Relaxed point defects in AsY2Te2Cs (P-3m1)

Each is one defect in a periodic cell, named by the atoms that it adds and removes. Nearby atoms may have rearranged, and its site needn't be the most stable one. Unless it was free, the lattice is the bulk crystal's, which may come from another functional.

One Te vacancy (As9Cs9Te17Y18, charge +2), relaxed in r2SCAN+rVV10:
53
Lattice="-12.9439 0 0 -6.472 -11.2098 0 -6.472 3.7366 12.3524" pbc="T T T"
As -10.787 -11.203 0.014
As -15.093 -3.743 0.014
As -6.477 -3.741 0.014
As -12.921 0.012 0.043
As -17.259 -7.509 0.055
As -8.658 0.015 0.054
Y -14.94 -8.628 1.478
Y -6.631 -8.63 1.477
Y -10.787 -1.432 1.48
Y -4.317 -4.987 1.638
Y -6.477 -1.25 1.637
Y -2.155 -1.249 1.638
Y -10.785 -8.732 1.653
Y -12.953 -4.979 1.652
Y -8.62 -4.981 1.655
Te -13.026 -9.955 3.418
Te -8.54 -9.955 3.417
Te -15.129 -6.309 3.418
Te -6.448 -6.315 3.409
Te -10.786 -6.23 3.402
Te -4.315 -2.493 3.415
Te -12.886 -2.428 3.419
Te -8.688 -2.436 3.412
Cs -17.261 -7.488 6.205
Cs -12.912 -7.457 6.197
Cs -8.658 -7.457 6.198
Cs -10.786 -3.773 6.197
Cs -6.494 -3.752 6.151
Cs -15.083 -3.746 6.155
Cs -12.939 0.003 6.213
Cs -8.635 -0.001 6.206
Cs -4.311 0.018 6.155
Te -17.26 -4.979 8.935
Te -19.41 -1.249 8.935
Te -15.104 -1.248 8.939
Te -21.569 -4.976 8.964
Te -12.95 -4.977 8.965
Te -10.784 -1.241 8.962
Te -17.257 2.481 8.965
Te -12.94 2.489 8.963
Te -8.631 2.487 8.957
Y -23.727 -6.228 10.737
Y -19.394 -6.237 10.699
Y -15.114 -6.242 10.699
Y -21.567 -2.469 10.698
Y -17.251 -2.491 10.679
Y -12.936 -2.47 10.698
Y -19.431 1.237 10.701
Y -15.079 1.237 10.7
Y -10.782 1.247 10.756
As -19.379 -3.718 12.338
As -15.139 -3.721 12.332
As -17.26 -0.044 12.331

One As vacancy (As8Cs9Te18Y18, charge +3), relaxed in r2SCAN+rVV10:
53
Lattice="-12.9439 0 0 -6.472 -11.2098 0 -6.472 3.7366 12.3524" pbc="T T T"
As -17.252 -7.469 0.001
As -8.63 -7.473 -0.001
As -6.475 -3.74 0.013
As -8.623 0 0.001
Y -15.077 -8.708 1.649
Y -10.808 -8.71 1.648
Y -12.946 -5.011 1.645
Y -8.638 -4.99 1.621
Y -4.313 -4.987 1.625
Y -6.472 -1.246 1.625
Y -6.467 -8.446 1.727
Y -10.549 -1.383 1.726
Y -2.4 -1.39 1.726
Te -8.542 -10.016 3.247
Te -17.329 -10.009 3.263
Te -12.942 -2.401 3.252
Te -12.942 -9.978 3.418
Te -15.109 -6.225 3.418
Te -10.785 -6.227 3.419
Te -6.473 -6.149 3.482
Te -8.56 -2.536 3.481
Te -4.379 -2.534 3.488
Cs -12.939 -0.002 6.15
Cs -17.213 -7.56 6.173
Cs -8.683 -7.568 6.172
Cs -12.947 -7.475 6.197
Cs -14.998 -3.735 6.173
Cs -10.888 -3.742 6.17
Cs -6.471 -3.739 6.16
Cs -17.202 0.091 6.173
Cs -8.675 0.083 6.172
Te -21.511 -4.945 8.868
Te -17.321 -4.943 8.87
Te -19.414 -1.32 8.872
Te -10.774 -1.254 8.936
Te -15.103 -1.249 8.935
Te -12.944 2.501 8.932
Te -12.943 -5.076 9.1
Te -17.343 2.539 9.102
Te -8.556 2.532 9.089
Y -23.491 -6.09 10.629
Y -15.333 -6.097 10.626
Y -19.418 0.976 10.628
Y -19.413 -6.232 10.727
Y -21.572 -2.49 10.729
Y -17.249 -2.487 10.73
Y -12.94 -2.466 10.706
Y -15.077 1.234 10.704
Y -10.808 1.231 10.702
As -19.41 -3.738 12.338
As -17.257 -0.005 12.351
As -8.634 -0.007 12.35
As -10.789 3.734 12.351

One As vacancy (As8Cs9Te18Y18, charge +1), relaxed in r2SCAN+rVV10:
53
Lattice="-12.9439 0 0 -6.472 -11.2098 0 -6.472 3.7366 12.3524" pbc="T T T"
As -8.63 -7.471 -0.001
As -15.102 -3.74 0.001
As -10.784 -3.743 -0.001
As -6.474 -3.739 0.002
As -4.316 -0.002 0
Y -15.098 -8.72 1.626
Y -10.795 -8.72 1.624
Y -6.472 -8.617 1.648
Y -12.946 -4.992 1.623
Y -8.632 -4.987 1.609
Y -4.315 -4.988 1.609
Y -10.694 -1.301 1.647
Y -6.475 -1.247 1.61
Y -2.256 -1.306 1.65
Te -17.291 -9.988 3.335
Te -8.59 -9.989 3.327
Te -12.941 -2.45 3.326
Te -12.943 -9.969 3.397
Te -15.102 -6.23 3.395
Te -10.785 -6.23 3.396
Te -6.467 -6.209 3.408
Te -8.609 -2.499 3.41
Te -4.335 -2.506 3.404
Cs -21.598 -7.521 6.174
Cs -17.232 -7.521 6.174
Cs -12.944 -7.473 6.181
Cs -19.415 -3.739 6.176
Cs -15.055 -3.739 6.175
Cs -10.83 -3.738 6.177
Cs -17.232 0.044 6.176
Cs -12.941 -0.004 6.17
Cs -8.654 0.045 6.177
Te -21.551 -4.97 8.946
Te -17.277 -4.976 8.94
Te -19.419 -1.268 8.941
Te -12.945 -5.027 9.024
Te -15.101 -1.247 8.955
Te -10.783 -1.247 8.955
Te -17.297 2.512 9.025
Te -12.943 2.492 8.956
Te -8.594 2.51 9.016
Y -23.629 -6.171 10.7
Y -19.41 -6.229 10.741
Y -15.191 -6.176 10.703
Y -21.57 -2.489 10.742
Y -17.254 -2.49 10.742
Y -12.938 -2.484 10.727
Y -19.414 1.139 10.702
Y -15.091 1.242 10.727
Y -10.786 1.243 10.725
As -19.412 -3.738 12.349
As -10.784 -3.736 12.35
As -15.098 3.735 12.351

One As vacancy (As8Cs9Te18Y18, charge +2, atomic moments summing to 0.3 μB), loosely relaxed in r2SCAN+rVV10:
53
Lattice="-12.9439 0 0 -6.472 -11.2098 0 -6.472 3.7366 12.3524" pbc="T T T"
As -17.255 -7.471 0
As -8.627 -7.475 0
As -6.475 -3.74 0.009
As -8.628 -0.001 -0.001
Y -15.084 -8.712 1.642
Y -10.802 -8.712 1.64
Y -12.944 -5.001 1.639
Y -8.64 -4.991 1.61
Y -4.312 -4.988 1.617
Y -6.473 -1.243 1.616
Y -6.469 -8.556 1.679
Y -10.642 -1.331 1.681
Y -2.307 -1.338 1.681
Te -17.299 -9.992 3.312
Te -8.573 -9.998 3.299
Te -12.94 -2.434 3.31
Te -12.939 -9.973 3.413
Te -15.104 -6.224 3.412
Te -10.783 -6.226 3.415
Te -6.474 -6.196 3.431
Te -8.596 -2.515 3.432
Te -4.343 -2.51 3.437
Cs -17.22 -7.543 6.175
Cs -12.947 -7.473 6.187
Cs -8.671 -7.547 6.174
Cs -19.414 -3.738 6.176
Cs -15.023 -3.736 6.175
Cs -10.863 -3.741 6.175
Cs -12.94 -0.004 6.162
Cs -17.215 0.071 6.175
Cs -8.665 0.066 6.175
Te -21.544 -4.966 8.913
Te -17.288 -4.964 8.918
Te -19.412 -1.282 8.918
Te -10.783 -1.253 8.938
Te -15.105 -1.25 8.936
Te -12.946 2.495 8.939
Te -12.945 -5.043 9.041
Te -8.586 2.517 9.04
Te -17.312 2.521 9.051
Y -19.413 -6.234 10.734
Y -23.579 -6.139 10.67
Y -15.243 -6.146 10.671
Y -21.574 -2.489 10.733
Y -17.246 -2.487 10.74
Y -12.942 -2.475 10.712
Y -19.417 1.079 10.671
Y -15.084 1.235 10.712
Y -10.801 1.234 10.709
As -19.411 -3.736 12.342
As -17.258 -0.002 12.351
As -8.631 -0.005 12.351
As -10.786 3.734 12.351

One Cs vacancy (As9Cs8Te18Y18, charge -1), relaxed in r2SCAN+rVV10:
53
Lattice="-12.9439 0 0 -6.472 -11.2098 0 -6.472 3.7366 12.3524" pbc="T T T"
As -6.471 -3.738 0.018
Y -15.109 -8.726 1.635
Y -10.781 -8.727 1.634
Y -6.474 -8.731 1.607
Y -12.945 -4.979 1.634
Y -8.637 -4.989 1.617
Y -4.311 -4.99 1.617
Y -10.794 -1.247 1.608
Y -6.474 -1.243 1.617
Y -2.153 -1.248 1.609
Te -17.289 -9.987 3.368
Te -12.944 -9.978 3.422
Te -8.596 -9.988 3.368
Te -15.109 -6.226 3.422
Te -10.777 -6.226 3.423
Te -6.472 -6.234 3.381
Te -12.942 -2.459 3.368
Te -8.63 -2.494 3.382
Te -4.313 -2.494 3.382
Cs -21.5 -7.602 6.17
Cs -17.329 -7.601 6.172
Cs -12.943 -7.473 6.189
Cs -6.47 -3.74 6.154
Cs -15.026 -3.612 6.172
Cs -10.857 -3.612 6.173
Cs -17.113 -0.001 6.171
Cs -8.771 -0.003 6.173
Te -21.579 -4.988 8.922
Te -17.245 -4.988 8.921
Te -19.413 -1.235 8.922
Te -12.941 -4.98 8.963
Te -15.067 -1.226 8.976
Te -10.816 -1.227 8.975
Te -17.255 2.491 8.962
Te -12.942 2.455 8.976
Te -8.628 2.491 8.961
Y -23.719 -6.225 10.727
Y -19.41 -6.235 10.71
Y -15.1 -6.225 10.727
Y -21.576 -2.487 10.71
Y -17.247 -2.488 10.708
Y -12.939 -2.484 10.736
Y -19.41 1.24 10.726
Y -15.09 1.243 10.735
Y -10.787 1.242 10.735
As -21.566 -7.466 12.348
As -17.261 -7.467 12.349
As -12.941 -7.475 12.325
As -23.718 -3.738 12.348
As -19.414 -3.738 12.348
As -15.109 -3.739 12.348
As -21.567 -0.01 12.348
As -17.262 -0.01 12.348

One Y vacancy (As9Cs9Te18Y17, charge -3), relaxed in r2SCAN+rVV10:
53
Lattice="-12.9439 0 0 -6.472 -11.2098 0 -6.472 3.7366 12.3524" pbc="T T T"
As -12.942 -7.476 0.002
As -10.782 -3.735 0.002
As -6.471 -3.734 -0.001
As -2.158 -3.735 0
As -8.629 0 0
As -4.317 -0.001 -0.001
Y -15.181 -8.722 1.649
Y -10.711 -8.721 1.646
Y -8.595 -5.052 1.646
Y -4.356 -5.05 1.647
Y -12.946 -4.984 1.589
Y -10.83 -1.184 1.647
Y -6.476 -1.249 1.64
Y -2.121 -1.182 1.644
Te -17.25 -9.973 3.415
Te -12.94 -9.951 3.387
Te -8.639 -9.975 3.411
Te -15.075 -6.213 3.423
Te -10.811 -6.214 3.427
Te -6.47 -6.219 3.412
Te -12.947 -2.525 3.427
Te -8.639 -2.503 3.388
Te -4.3 -2.502 3.386
Cs -21.531 -7.497 6.114
Cs -17.298 -7.496 6.116
Cs -12.945 0.049 6.112
Cs -12.944 -7.5 6.188
Cs -15.121 -3.723 6.186
Cs -10.765 -3.723 6.186
Cs -6.471 -3.721 6.161
Cs -8.614 -0.011 6.162
Cs -4.325 -0.01 6.161
Te -21.579 -5.008 8.932
Te -17.251 -5.007 8.934
Te -12.943 -4.98 8.949
Te -19.415 -1.241 8.91
Te -15.07 -1.235 8.938
Te -10.816 -1.237 8.935
Te -17.235 2.515 8.937
Te -8.648 2.515 8.934
Te -12.946 2.493 8.953
Y -19.414 -6.211 10.738
Y -21.575 -2.493 10.727
Y -17.255 -2.492 10.727
Y -15.112 1.238 10.74
Y -10.771 1.238 10.737
Y -19.415 1.251 10.727
Y -23.776 -6.198 10.819
Y -15.05 -6.199 10.817
Y -12.941 -2.55 10.825
As -23.646 -3.69 12.305
As -15.183 -3.688 12.304
As -19.414 3.642 12.305

One Y vacancy (As9Cs9Te18Y17, charge -2, atomic moments summing to 0.6 μB), relaxed in r2SCAN+rVV10:
53
Lattice="-12.9439 0 0 -6.472 -11.2098 0 -6.472 3.7366 12.3524" pbc="T T T"
As -10.786 -3.735 -0.001
As -6.468 -3.733 0.003
As -8.625 0.002 0.005
As -4.321 -0.003 0.002
Y -15.167 -8.71 1.636
Y -10.75 -8.698 1.606
Y -12.943 -4.982 1.598
Y -8.61 -5.041 1.638
Y -4.337 -5.043 1.631
Y -6.484 -1.253 1.628
Y -10.827 -1.199 1.646
Y -2.121 -1.226 1.606
Te -17.254 -9.962 3.41
Te -12.932 -9.96 3.398
Te -8.643 -9.977 3.378
Te -15.079 -6.214 3.423
Te -10.808 -6.224 3.424
Te -6.465 -6.243 3.389
Te -12.953 -2.517 3.426
Te -8.632 -2.501 3.396
Te -4.306 -2.492 3.4
Cs -21.542 -7.483 6.137
Cs -17.286 -7.489 6.13
Cs -12.933 0.035 6.133
Cs -12.947 -7.49 6.199
Cs -15.113 -3.73 6.198
Cs -10.771 -3.726 6.193
Cs -6.477 -3.739 6.179
Cs -17.263 -0.004 6.208
Cs -8.628 -0.012 6.18
Te -21.583 -5.012 8.931
Te -17.247 -5.011 8.933
Te -19.413 -1.242 8.913
Te -15.058 -1.239 8.941
Te -10.824 -1.237 8.936
Te -17.233 2.527 8.94
Te -12.946 2.493 8.944
Te -8.647 2.52 8.936
Te -12.938 -4.976 8.963
Y -19.415 -6.216 10.726
Y -21.58 -2.495 10.713
Y -17.248 -2.491 10.713
Y -15.109 1.241 10.735
Y -10.776 1.241 10.726
Y -19.409 1.256 10.712
Y -23.773 -6.193 10.825
Y -15.051 -6.198 10.814
Y -12.936 -2.548 10.828
As -23.639 -3.686 12.31
As -19.417 -3.733 12.345
As -15.183 -3.69 12.32
As -8.625 -0.003 12.343
As -19.417 3.645 12.322

One interstitial As atom (As10Cs9Te18Y18, charge +1), relaxed in r2SCAN+rVV10:
55
Lattice="-12.9439 0 0 -6.472 -11.2098 0 -6.472 3.7366 12.3524" pbc="T T T"
As -10.799 -11.2 0.015
As -8.625 -7.456 0.015
As -15.099 -3.755 0.016
As -10.768 -3.743 0.013
As -6.47 -3.737 0.019
As -12.941 0 0.01
Y -15.087 -8.718 1.388
Y -10.746 -8.681 1.59
Y -6.51 -8.703 1.605
Y -12.889 -4.967 1.588
Y -4.354 -4.971 1.605
Y -10.787 -1.289 1.607
Y -6.481 -1.285 1.605
Y -2.162 -1.252 1.634
Y -8.625 -4.982 1.665
Te -8.643 -9.978 3.405
Te -6.446 -6.25 3.419
Te -10.797 -6.233 3.416
Te -12.955 -2.504 3.403
Te -8.629 -2.464 3.421
Te -4.323 -2.497 3.415
Te -17.458 -10.081 3.487
Te -12.768 -10.025 3.482
Te -15.064 -6.041 3.49
As -15.108 -8.711 4.064
Cs -21.57 -7.493 6.177
Cs -19.418 -3.739 6.183
Cs -15.1 -3.661 6.24
Cs -10.799 -3.729 6.179
Cs -17.207 -0.036 6.241
Cs -13.016 -0.047 6.231
Cs -17.367 -7.414 6.308
Cs -12.824 -7.404 6.321
Cs -8.63 -0.117 6.304
Te -21.576 -4.985 8.94
Te -17.246 -4.958 8.973
Te -12.954 -4.954 8.98
Te -19.396 -1.244 8.974
Te -15.095 -1.24 8.988
Te -10.807 -1.245 8.978
Te -17.24 2.467 8.981
Te -12.956 2.468 8.975
Te -8.626 2.494 8.966
Y -23.737 -6.233 10.711
Y -19.401 -6.234 10.702
Y -15.097 -6.235 10.737
Y -21.57 -2.481 10.706
Y -17.241 -2.481 10.737
Y -12.947 -2.483 10.745
Y -15.095 1.237 10.747
Y -19.421 1.252 10.737
Y -10.775 1.251 10.738
As -19.391 -3.726 12.324
As -10.804 -3.729 12.343
As -15.101 3.714 12.339

One interstitial As atom (As10Cs9Te18Y18, charge +3), loosely relaxed in r2SCAN+rVV10:
55
Lattice="-12.9439 0 0 -6.472 -11.2098 0 -6.472 3.7366 12.3524" pbc="T T T"
As -8.631 -7.453 0.006
As -4.341 -7.467 0.002
As -15.097 -3.755 0.046
As -10.763 -3.752 0.004
As -6.492 -3.749 0
As -12.926 0.006 0.045
As -4.326 0.009 0.043
Y -15.083 -8.705 1.288
Y -10.712 -8.665 1.575
Y -6.534 -8.665 1.577
Y -4.409 -4.956 1.577
Y -12.859 -4.942 1.574
Y -10.771 -1.329 1.576
Y -6.497 -1.339 1.576
Y -2.155 -1.244 1.641
Y -8.633 -4.988 1.686
Te -17.289 -9.987 3.442
Te -12.915 -10.004 3.406
Te -8.631 -9.963 3.42
Te -15.12 -6.176 3.398
Te -10.815 -6.248 3.426
Te -6.445 -6.249 3.427
Te -12.94 -2.49 3.42
Te -8.629 -2.465 3.424
Te -4.325 -2.494 3.425
As -15.103 -8.713 4.213
Cs -21.571 -7.464 6.194
Cs -19.424 -3.746 6.195
Cs -15.093 -3.727 6.228
Cs -10.774 -3.746 6.192
Cs -17.249 0 6.23
Cs -12.972 -0.013 6.23
Cs -17.407 -7.382 6.366
Cs -12.787 -7.388 6.355
Cs -8.625 -0.186 6.361
Te -15.101 -1.247 8.948
Te -21.571 -4.979 8.969
Te -17.244 -4.954 8.992
Te -12.951 -4.95 8.988
Te -19.383 -1.249 8.993
Te -10.82 -1.247 8.992
Te -17.234 2.471 8.992
Te -12.96 2.466 8.991
Te -8.623 2.491 8.966
Y -23.756 -6.242 10.693
Y -19.377 -6.242 10.69
Y -15.096 -6.244 10.738
Y -17.21 -2.465 10.715
Y -12.968 -2.472 10.716
Y -21.565 -2.449 10.689
Y -15.094 1.21 10.715
Y -19.425 1.257 10.738
Y -10.769 1.256 10.741
As -19.401 -3.73 12.347
As -15.106 3.718 12.351

One interstitial As atom (As10Cs9Te18Y18, charge -1), loosely relaxed in r2SCAN+rVV10:
55
Lattice="-12.9439 0 0 -6.472 -11.2098 0 -6.472 3.7366 12.3524" pbc="T T T"
As -18.271 -9.346 0.011
As -0.199 -0.33 0.014
As -8.66 -7.473 0.093
Y -15.267 -8.737 1.536
Y -10.843 -1.103 1.548
Y -10.864 -8.726 1.62
Y -12.948 -4.981 1.632
Y -8.659 -4.924 1.626
Y -4.285 -4.906 1.649
Y -6.492 -1.233 1.572
Y -2.217 -1.305 1.652
Y -6.754 -8.595 2.071
Te -13.044 -9.964 3.35
Te -15.101 -6.249 3.403
Te -10.79 -6.231 3.408
Te -12.928 -2.49 3.403
Te -4.355 -2.473 3.411
Te -8.673 -2.42 3.356
Te -8.825 -10.069 3.534
Te -6.479 -6.043 3.519
Te -17.312 -9.943 3.574
Cs -12.953 -7.536 6.125
Cs -15.092 -3.743 6.137
Cs -10.735 -3.697 6.126
Cs -21.564 -7.478 6.167
Cs -17.234 -7.421 6.208
Cs -19.329 -3.625 6.152
Cs -12.987 -0.055 6.211
Cs -4.383 -0.126 6.171
Cs -8.609 -0.008 6.196
Te -12.873 -5.02 8.797
Te -21.36 -4.885 8.787
Te -17.234 2.283 8.806
Te -19.344 -1.269 8.922
Te -10.787 -1.247 8.925
Te -12.925 2.48 8.923
Te -8.613 2.5 8.931
Te -17.151 -4.989 8.971
Te -15.032 -1.334 8.976
Y -23.424 -6.378 10.238
Y -19.329 -6.23 10.71
Y -21.485 -2.429 10.67
Y -19.424 1.171 10.694
Y -15.049 1.17 10.709
Y -10.764 1.236 10.705
Y -14.957 -6.227 10.783
Y -12.863 -2.631 10.792
Y -17.219 -2.513 10.764
As -21.505 -7.499 12.233
As -19.416 -3.741 12.34
As -10.551 -3.37 12.314
As -21.561 0.001 12.342
As -17.247 0.016 12.344
As -12.938 -0.025 12.347
As -10.77 3.734 12.342

One interstitial As atom (As10Cs9Te18Y18, charge +2, atomic moments summing to 0.6 μB), relaxed in r2SCAN+rVV10:
55
Lattice="-12.9439 0 0 -6.472 -11.2098 0 -6.472 3.7366 12.3524" pbc="T T T"
As -8.629 -7.454 0.008
As -4.333 -7.467 0
As -15.099 -3.753 0.028
As -10.765 -3.748 0.006
As -6.484 -3.745 0.004
As -12.935 0.003 0.026
As -4.326 0.009 0.026
Y -15.083 -8.709 1.344
Y -10.728 -8.675 1.58
Y -6.525 -8.681 1.585
Y -12.874 -4.953 1.578
Y -4.384 -4.96 1.586
Y -10.78 -1.312 1.586
Y -6.487 -1.317 1.586
Y -2.16 -1.248 1.636
Y -8.628 -4.985 1.674
Te -12.837 -10.024 3.445
Te -8.633 -9.969 3.41
Te -10.808 -6.243 3.415
Te -6.445 -6.249 3.419
Te -15.096 -6.102 3.441
Te -12.946 -2.495 3.41
Te -8.63 -2.464 3.418
Te -4.324 -2.496 3.419
Te -17.377 -10.034 3.46
As -15.107 -8.716 4.134
Cs -21.57 -7.477 6.187
Cs -19.421 -3.743 6.192
Cs -15.097 -3.691 6.238
Cs -10.786 -3.737 6.187
Cs -17.223 -0.02 6.24
Cs -12.996 -0.031 6.236
Cs -17.39 -7.396 6.342
Cs -12.805 -7.395 6.342
Cs -8.626 -0.156 6.339
Te -21.575 -4.981 8.954
Te -17.247 -4.957 8.984
Te -12.953 -4.955 8.984
Te -19.389 -1.249 8.985
Te -15.099 -1.243 8.974
Te -10.81 -1.247 8.989
Te -17.238 2.472 8.989
Te -12.957 2.471 8.985
Te -8.624 2.492 8.967
Y -23.746 -6.236 10.705
Y -19.39 -6.236 10.699
Y -15.097 -6.239 10.738
Y -21.565 -2.466 10.7
Y -17.228 -2.475 10.725
Y -12.955 -2.48 10.729
Y -15.095 1.227 10.729
Y -19.423 1.254 10.738
Y -10.772 1.255 10.74
As -19.395 -3.728 12.343
As -15.103 3.719 12.349

One interstitial Cs atom (As9Cs10Te18Y18, charge +1), relaxed in r2SCAN+rVV10:
55
Lattice="-12.9439 0 0 -6.472 -11.2098 0 -6.472 3.7366 12.3524" pbc="T T T"
As -17.256 -7.471 0.003
As -12.939 -0.001 0.005
As -8.627 -0.002 0.004
Y -15.1 -8.722 1.601
Y -10.787 -8.69 1.565
Y -6.475 -8.721 1.6
Y -12.916 -5.001 1.567
Y -8.657 -5.001 1.564
Y -4.314 -4.974 1.617
Y -10.787 -1.253 1.603
Y -6.46 -1.254 1.613
Y -2.169 -1.255 1.616
Te -12.894 -9.928 3.338
Te -8.676 -9.926 3.339
Te -15.04 -6.214 3.338
Te -6.534 -6.211 3.337
Te -12.931 -2.555 3.34
Te -8.636 -2.558 3.337
Te -17.258 -9.971 3.364
Te -10.784 -6.234 3.378
Te -4.312 -2.497 3.48
Cs -17.265 -6.747 5.95
Cs -8.021 -0.361 5.951
Cs -13.545 -0.347 5.956
Cs -10.783 -3.758 6.148
Cs -12.928 -7.469 6.153
Cs -8.642 -7.465 6.152
Cs -15.024 -3.768 6.213
Cs -6.54 -3.768 6.218
Cs -4.311 0.078 6.213
Cs -10.776 1.269 6.797
Te -21.578 -4.986 8.938
Te -12.929 -4.985 8.936
Te -17.253 2.506 8.938
Te -17.255 -4.953 8.995
Te -19.389 -1.252 8.989
Te -15.123 -1.254 8.99
Te -10.783 -1.324 8.958
Te -13.015 2.537 8.963
Te -8.548 2.538 8.967
Y -23.724 -6.226 10.727
Y -19.426 -6.209 10.733
Y -15.077 -6.207 10.735
Y -21.563 -2.51 10.73
Y -17.255 -2.487 10.734
Y -12.945 -2.508 10.73
Y -19.385 1.254 10.736
Y -15.116 1.251 10.734
Y -10.78 1.248 10.761
As -19.418 -3.74 12.328
As -15.092 -3.74 12.327
As -17.256 0.006 12.328
As -12.933 0.003 12.333
As -8.635 0.004 12.336
As -10.783 3.727 12.338

One interstitial Y atom (As9Cs9Te18Y19, charge +3), loosely relaxed in r2SCAN+rVV10:
55
Lattice="-12.9439 0 0 -6.472 -11.2098 0 -6.472 3.7366 12.3524" pbc="T T T"
As -12.949 -0.003 0.28
Y -15.006 -8.665 1.532
Y -10.878 -8.665 1.535
Y -6.465 -8.367 1.473
Y -12.943 -5.092 1.538
Y -10.478 -1.414 1.473
Y -2.466 -1.422 1.486
Y -8.627 -4.982 1.606
Y -4.322 -4.982 1.602
Y -6.474 -1.255 1.603
Y -12.939 0.002 3.082
Te -12.941 -9.959 3.354
Te -8.853 -9.854 3.448
Te -15.094 -6.233 3.355
Te -10.796 -6.237 3.354
Te -6.473 -6.174 3.442
Te -12.961 -2.743 3.447
Te -8.585 -2.522 3.442
Te -4.367 -2.526 3.445
Te -17.042 -9.838 3.451
Cs -12.948 -7.478 6.144
Cs -17.215 -7.413 6.204
Cs -8.675 -7.422 6.197
Cs -15.135 -3.807 6.203
Cs -10.763 -3.806 6.197
Cs -19.414 -3.737 6.236
Cs -8.552 0.003 6.205
Cs -4.391 0.003 6.205
Cs -12.942 -0.004 6.466
Te -15.128 -1.264 8.907
Te -10.757 -1.264 8.906
Te -12.943 2.525 8.903
Te -21.596 -4.993 8.953
Te -17.235 -4.993 8.957
Te -12.946 -5.014 8.981
Te -19.416 -1.22 8.962
Te -17.291 2.51 8.986
Te -8.602 2.508 8.981
Y -12.939 -2.454 10.649
Y -15.067 1.23 10.647
Y -23.709 -6.213 10.722
Y -19.409 -6.227 10.654
Y -15.11 -6.219 10.729
Y -21.569 -2.487 10.658
Y -17.251 -2.488 10.659
Y -19.415 1.232 10.734
Y -10.812 1.23 10.652
As -21.533 -7.47 12.309
As -17.302 -7.475 12.308
As -19.418 -3.74 12.27
As -15.122 -3.706 12.313
As -10.762 -3.707 12.312
As -17.239 -0.034 12.311
As -12.946 -0.002 12.311
As -8.652 -0.037 12.308

Te in place of one Cs atom (As9Cs8Te19Y18, charge -1), relaxed in r2SCAN+rVV10:
54
Lattice="-12.9439 0 0 -6.472 -11.2098 0 -6.472 3.7366 12.3524" pbc="T T T"
As -10.739 -11.186 0.049
As -12.908 -7.491 0.007
As -6.451 -3.747 0.041
As -8.618 -7.524 0.053
Y -15.077 -8.72 1.637
Y -10.824 -8.698 1.638
Y -6.367 -8.718 1.567
Y -12.929 -5.011 1.636
Y -8.624 -5.005 1.635
Y -4.292 -4.994 1.643
Y -10.762 -1.264 1.584
Y -2.116 -1.334 1.565
Y -6.453 -1.248 1.638
Te -17.222 -10.008 3.313
Te -12.897 -2.511 3.293
Te -8.433 -10.075 3.413
Te -12.927 -9.975 3.443
Te -6.458 -6.262 3.385
Te -8.61 -2.508 3.401
Te -4.281 -2.488 3.391
Te -15.108 -6.226 3.464
Te -10.769 -6.242 3.451
Te -13.755 0.39 5.847
Cs -17.432 -7.75 6.174
Cs -21.564 -7.481 6.216
Cs -12.971 -7.455 6.209
Cs -19.362 -3.769 6.153
Cs -10.887 -3.561 6.167
Cs -14.962 -3.469 6.164
Cs -8.82 -0.01 6.166
Cs -4.354 -0.007 6.21
Te -21.557 -4.972 8.927
Te -17.206 -5.004 8.887
Te -19.409 -1.263 8.933
Te -12.929 -4.971 8.954
Te -15.061 -1.238 9.032
Te -10.808 -1.233 8.977
Te -17.241 2.484 8.962
Te -12.937 2.477 9.045
Te -8.626 2.477 8.956
Y -23.697 -6.234 10.711
Y -19.379 -6.233 10.708
Y -15.079 -6.234 10.729
Y -21.564 -2.491 10.712
Y -17.23 -2.509 10.7
Y -12.923 -2.484 10.742
Y -19.389 1.229 10.711
Y -10.782 1.235 10.741
Y -15.08 1.241 10.763
As -21.532 -7.462 12.346
As -23.681 -3.737 12.344
As -21.55 -0.041 12.34
As -17.244 -0.042 12.342
As -19.39 3.721 12.307

Te in place of one Cs atom (As9Cs8Te19Y18, charge -3), relaxed in r2SCAN+rVV10:
54
Lattice="-12.9439 0 0 -6.472 -11.2098 0 -6.472 3.7366 12.3524" pbc="T T T"
As -15.075 -11.173 0.001
As -17.22 -7.471 0.005
As -15.087 -3.765 0.003
As -6.472 -3.741 0.08
Y -6.479 -8.733 1.541
Y -10.792 -1.249 1.53
Y -2.145 -1.236 1.544
Y -15.094 -8.722 1.644
Y -10.792 -8.721 1.62
Y -12.944 -4.989 1.631
Y -8.657 -5.003 1.619
Y -4.298 -4.997 1.63
Y -6.475 -1.227 1.624
Te -17.315 -10.007 3.244
Te -12.932 -2.442 3.247
Te -8.597 -9.981 3.259
Te -6.478 -6.254 3.371
Te -8.645 -2.491 3.364
Te -4.293 -2.478 3.368
Te -12.941 -9.991 3.469
Te -15.124 -6.222 3.474
Te -10.773 -6.227 3.462
Cs -6.465 -3.737 6.121
Cs -21.393 -7.795 6.172
Cs -17.459 -7.819 6.172
Cs -12.948 -7.476 6.221
Cs -14.904 -3.4 6.17
Cs -10.967 -3.419 6.17
Cs -16.891 0.002 6.174
Te -12.949 -0.005 6.172
Cs -8.999 -0.009 6.168
Te -21.584 -4.985 8.881
Te -17.234 -4.993 8.868
Te -19.416 -1.223 8.874
Te -12.934 -4.96 8.974
Te -17.239 2.486 8.978
Te -8.649 2.474 8.972
Te -15.042 -1.206 9.097
Te -10.813 -1.233 9.083
Te -12.953 2.439 9.096
Y -23.698 -6.212 10.724
Y -19.412 -6.225 10.712
Y -15.115 -6.218 10.712
Y -21.565 -2.493 10.724
Y -17.263 -2.491 10.698
Y -19.41 1.224 10.718
Y -12.935 -2.48 10.801
Y -15.093 1.244 10.813
Y -10.795 1.232 10.798
As -12.94 -7.472 12.262
As -17.269 -7.449 12.34
As -19.414 -3.738 12.348
As -15.136 -3.742 12.336
As -17.281 -0.041 12.341
